Relaxed structures: Fm-3m Mg2Sn(111) on Pm-3m BaZrO3(110)

5 cells of Mg2Sn(111) on 4 of BaZrO3(110), with [1-21] along [001]; the film is strained by +1.7% and −0.4% in the plane and −0.1% along its normal. The learned potential PET-MAD placed the film on the substrate, for up to three pairs of terminations. DFT then relaxed up to 6 Å on each side of the interface, with the rest of the substrate held and the rest of the film rigid, and the same atoms of each slab alone.

The interface (28 Ba, 60 Mg, 84 O, 30 Sn and 28 Zr atoms), relaxed in r2SCAN+rVV10:
230
Lattice="-8.3894 0 0 -4.1947 -11.8644 0 0 0 56" pbc="T T F"
O -10.484 -7.077 6.523
O -6.289 -7.077 6.523
O -6.289 -1.145 6.523
O -2.095 -1.145 6.523
Ba -8.388 -11.811 7.518
Ba -4.193 -11.811 7.518
O -8.386 -9.067 7.465
O -4.192 -9.067 7.465
Ba -8.388 -5.879 7.518
Ba -4.193 -5.879 7.518
O -8.386 -3.135 7.465
O -4.192 -3.135 7.465
Zr -10.486 -8.673 7.59
Zr -6.291 -8.673 7.59
Zr -6.291 -2.741 7.59
Zr -2.096 -2.741 7.59
O -10.486 -10.531 8.912
O -6.291 -10.531 8.912
O -6.291 -4.598 8.912
O -2.096 -4.598 8.912
O -10.488 -7.605 9.237
O -6.294 -7.605 9.237
O -6.294 -1.673 9.237
O -2.099 -1.673 9.237
Zr -10.487 -11.828 10.521
Zr -6.292 -11.828 10.521
O -8.389 -5.95 10.52
O -4.194 -5.95 10.52
Zr -6.292 -5.896 10.521
Zr -2.097 -5.896 10.521
O -8.389 -0.018 10.52
O -4.194 -0.018 10.52
Ba -8.389 -8.891 10.567
Ba -4.194 -8.891 10.567
Ba -8.389 -2.959 10.567
Ba -4.194 -2.959 10.567
O -10.487 -10.381 12.019
O -6.292 -10.381 12.019
O -10.487 -7.415 12.019
O -6.292 -7.415 12.019
O -6.292 -4.449 12.019
O -2.097 -4.449 12.019
O -6.292 -1.483 12.019
O -2.097 -1.483 12.019
Zr -10.487 -8.898 13.502
O -8.389 -8.898 13.502
Zr -6.292 -8.898 13.502
O -4.195 -8.898 13.502
Ba -8.389 -5.932 13.502
Ba -4.195 -5.932 13.502
O -8.389 -2.966 13.502
Zr -6.292 -2.966 13.502
O -4.195 -2.966 13.502
Zr -2.097 -2.966 13.502
Ba -4.195 0 13.502
Ba 0 0 13.502
O -10.487 -10.381 14.986
O -6.292 -10.381 14.986
O -10.487 -7.415 14.986
O -6.292 -7.415 14.986
O -6.292 -4.449 14.986
O -2.097 -4.449 14.986
O -6.292 -1.483 14.986
O -2.097 -1.483 14.986
Ba -8.389 -8.898 16.468
Ba -4.195 -8.898 16.468
O -8.389 -5.932 16.468
Zr -6.292 -5.932 16.468
O -4.195 -5.932 16.468
Zr -2.097 -5.932 16.468
Ba -8.389 -2.966 16.468
Ba -4.195 -2.966 16.468
Zr -6.292 0 16.468
O -4.195 0 16.468
Zr -2.097 0 16.468
O 0 0 16.468
O -10.487 -10.381 17.952
O -6.292 -10.381 17.952
O -10.487 -7.415 17.952
O -6.292 -7.415 17.952
O -6.292 -4.449 17.952
O -2.097 -4.449 17.952
O -6.292 -1.483 17.952
O -2.097 -1.483 17.952
Zr -10.487 -8.898 19.435
O -8.389 -8.898 19.435
Zr -6.292 -8.898 19.435
O -4.195 -8.898 19.435
Ba -8.389 -5.932 19.435
Ba -4.195 -5.932 19.435
O -8.389 -2.966 19.435
Zr -6.292 -2.966 19.435
O -4.195 -2.966 19.435
Zr -2.097 -2.966 19.435
Ba -4.195 0 19.435
Ba 0 0 19.435
O -10.487 -10.381 20.918
O -6.292 -10.381 20.918
O -10.487 -7.415 20.918
O -6.292 -7.415 20.918
O -6.292 -4.449 20.918
O -2.097 -4.449 20.918
O -6.292 -1.483 20.918
O -2.097 -1.483 20.918
Ba -8.407 -8.875 22.326
Ba -4.164 -8.88 22.329
Zr -10.482 -11.846 22.428
O -8.387 -5.935 22.39
Zr -6.288 -5.88 22.421
O -4.189 -5.914 22.378
Zr -2.095 -5.921 22.428
Ba -8.341 -2.962 22.38
Ba -4.229 -2.97 22.376
O -8.39 -0.02 22.383
O -4.189 0.001 22.381
Zr -2.098 -0.01 22.372
O -10.502 -7.654 23.655
O -6.245 -1.664 23.719
O -2.108 -1.715 23.687
O -6.245 -7.514 23.751
O -6.297 -4.59 24.044
O -6.29 -10.667 24.063
O -10.497 -10.597 24.059
O -2.088 -4.751 24.145
O -8.397 -9.027 25.105
O -4.166 -9.039 25.22
Zr -6.275 -8.861 25.162
O -8.356 -3.033 25.235
Zr -2.087 -2.914 25.244
Zr -10.464 -8.78 25.273
O -4.206 -3.101 25.285
Ba -8.336 -11.859 25.434
Zr -6.282 -2.757 25.38
Ba -0.066 -0.013 25.413
Ba -4.269 -5.964 25.535
Ba -8.301 -5.949 25.545
O -10.492 -7.131 26.422
O -2.136 -1.422 26.52
O -6.32 -1.054 26.463
O -6.382 -7.719 26.71
Mg -6.321 -0.071 28.234
Mg -6.279 -8.762 28.382
Mg -10.454 -6.91 28.359
Mg -2.053 -1.827 28.406
Mg -6.185 -4.38 28.752
Sn -9.039 -4.37 29.005
Sn -4.844 -11.329 29.136
Sn -9.089 -9.318 29.052
Sn -4.75 -6.664 29.417
Sn -4.774 -2.081 29.393
Mg -7.629 -11.488 30.214
Mg -3.399 -9.136 30.233
Mg -7.696 -6.779 30.223
Mg -7.669 -1.975 30.249
Mg -3.327 -4.374 30.281
Mg -4.83 -11.457 32.117
Mg -9.044 -9.175 32.093
Mg -9.005 -4.38 32.121
Mg -4.812 -6.734 32.254
Mg -4.822 -2.019 32.252
Sn -7.612 -11.497 33.16
Sn -3.417 -9.124 33.16
Sn -7.612 -6.751 33.16
Sn -3.417 -4.378 33.16
Sn -7.612 -2.005 33.16
Mg -10.405 -11.496 34.127
Mg -6.21 -9.123 34.127
Mg -10.405 -6.751 34.127
Mg -6.21 -4.378 34.127
Mg -2.015 -2.005 34.127
Mg -7.618 -11.496 36.075
Mg -3.423 -9.123 36.075
Mg -7.618 -6.75 36.075
Mg -3.423 -4.377 36.075
Mg -7.617 -2.005 36.075
Sn -10.408 -11.497 37.044
Sn -6.213 -9.124 37.044
Sn -10.408 -6.751 37.044
Sn -6.213 -4.378 37.044
Sn -2.019 -2.005 37.044
Mg -4.811 -11.496 38.011
Mg -9.006 -9.123 38.011
Mg -4.812 -6.751 38.011
Mg -9.006 -4.378 38.011
Mg -4.812 -2.005 38.011
Mg -10.414 -11.496 39.959
Mg -6.219 -9.123 39.959
Mg -10.414 -6.75 39.959
Mg -6.219 -4.377 39.959
Mg -2.025 -2.005 39.959
Sn -4.815 -11.497 40.928
Sn -9.01 -9.124 40.928
Sn -4.815 -6.751 40.928
Sn -9.01 -4.378 40.928
Sn -4.815 -2.005 40.928
Mg -7.608 -11.496 41.895
Mg -3.413 -9.123 41.895
Mg -7.608 -6.751 41.895
Mg -3.413 -4.378 41.895
Mg -7.608 -2.005 41.895
Mg -4.821 -11.496 43.843
Mg -9.016 -9.123 43.843
Mg -4.821 -6.75 43.843
Mg -9.016 -4.377 43.843
Mg -4.821 -2.005 43.843
Sn -7.612 -11.497 44.812
Sn -3.417 -9.124 44.812
Sn -7.612 -6.751 44.812
Sn -3.417 -4.378 44.812
Sn -7.612 -2.005 44.812
Mg -10.399 -11.497 45.812
Mg -6.204 -9.124 45.812
Mg -10.399 -6.752 45.812
Mg -6.204 -4.379 45.812
Mg -2.009 -2.006 45.812
Mg -7.609 -11.499 47.699
Mg -3.414 -9.126 47.699
Mg -7.609 -6.753 47.699
Mg -3.414 -4.38 47.699
Mg -7.609 -2.007 47.699
Sn -10.408 -11.501 48.784
Sn -6.213 -9.128 48.784
Sn -10.408 -6.755 48.784
Sn -6.213 -4.382 48.784
Sn -2.019 -2.009 48.784
Mg -4.805 -11.499 49.416
Mg -9 -9.126 49.416
Mg -4.805 -6.753 49.416
Mg -9 -4.38 49.416
Mg -4.805 -2.007 49.416

The strained slab of Fm-3m Mg2Sn(111) alone (60 Mg and 30 Sn atoms), relaxed in r2SCAN+rVV10:
90
Lattice="-8.3894 0 0 -4.1947 -11.8644 0 0 0 34.56" pbc="T T F"
Mg -6.152 -9.146 6.85
Mg -10.347 -6.773 6.849
Mg -1.958 -2.029 6.85
Mg -10.345 -11.519 6.85
Mg -6.152 -4.402 6.851
Sn -4.747 -11.522 7.487
Sn -8.941 -9.146 7.487
Sn -4.746 -6.775 7.487
Sn -8.941 -4.402 7.486
Sn -4.746 -2.03 7.487
Mg -7.54 -11.522 8.567
Mg -3.344 -9.149 8.567
Mg -7.539 -6.776 8.567
Mg -3.343 -4.404 8.567
Mg -7.539 -2.03 8.567
Mg -4.747 -11.519 10.451
Mg -8.941 -9.146 10.451
Mg -4.747 -6.773 10.451
Mg -8.941 -4.401 10.451
Mg -4.747 -2.028 10.451
Sn -7.536 -11.519 11.455
Sn -3.342 -9.146 11.455
Sn -7.536 -6.773 11.455
Sn -3.342 -4.4 11.455
Sn -7.536 -2.027 11.455
Mg -10.329 -11.518 12.422
Mg -6.135 -9.145 12.422
Mg -10.329 -6.772 12.422
Mg -6.135 -4.399 12.422
Mg -1.94 -2.027 12.422
Mg -7.542 -11.518 14.37
Mg -3.348 -9.145 14.37
Mg -7.542 -6.772 14.37
Mg -3.348 -4.399 14.37
Mg -7.542 -2.026 14.37
Sn -10.333 -11.519 15.339
Sn -6.138 -9.146 15.339
Sn -10.333 -6.773 15.339
Sn -6.138 -4.4 15.339
Sn -1.944 -2.027 15.339
Mg -4.736 -11.518 16.306
Mg -8.931 -9.145 16.306
Mg -4.736 -6.772 16.306
Mg -8.931 -4.399 16.306
Mg -4.736 -2.027 16.306
Mg -10.339 -11.518 18.254
Mg -6.144 -9.145 18.254
Mg -10.339 -6.772 18.254
Mg -6.144 -4.399 18.254
Mg -1.949 -2.026 18.254
Sn -4.74 -11.519 19.223
Sn -8.935 -9.146 19.223
Sn -4.74 -6.773 19.223
Sn -8.935 -4.4 19.223
Sn -4.74 -2.027 19.223
Mg -7.533 -11.518 20.189
Mg -3.338 -9.145 20.189
Mg -7.533 -6.772 20.189
Mg -3.338 -4.399 20.189
Mg -7.533 -2.027 20.189
Mg -4.746 -11.518 22.138
Mg -8.94 -9.145 22.138
Mg -4.746 -6.772 22.138
Mg -8.94 -4.399 22.138
Mg -4.746 -2.026 22.138
Sn -7.536 -11.519 23.107
Sn -3.342 -9.146 23.107
Sn -7.536 -6.773 23.107
Sn -3.342 -4.4 23.107
Sn -7.536 -2.027 23.107
Mg -10.323 -11.519 24.106
Mg -6.129 -9.146 24.106
Mg -10.324 -6.773 24.106
Mg -6.129 -4.401 24.106
Mg -1.934 -2.028 24.106
Mg -7.534 -11.521 25.994
Mg -3.339 -9.148 25.994
Mg -7.534 -6.775 25.994
Mg -3.339 -4.402 25.994
Mg -7.534 -2.029 25.994
Sn -10.333 -11.522 27.079
Sn -6.138 -9.15 27.079
Sn -10.333 -6.777 27.079
Sn -6.138 -4.404 27.079
Sn -1.943 -2.031 27.079
Mg -4.73 -11.521 27.711
Mg -8.925 -9.148 27.711
Mg -4.73 -6.775 27.711
Mg -8.925 -4.402 27.711
Mg -4.73 -2.029 27.711
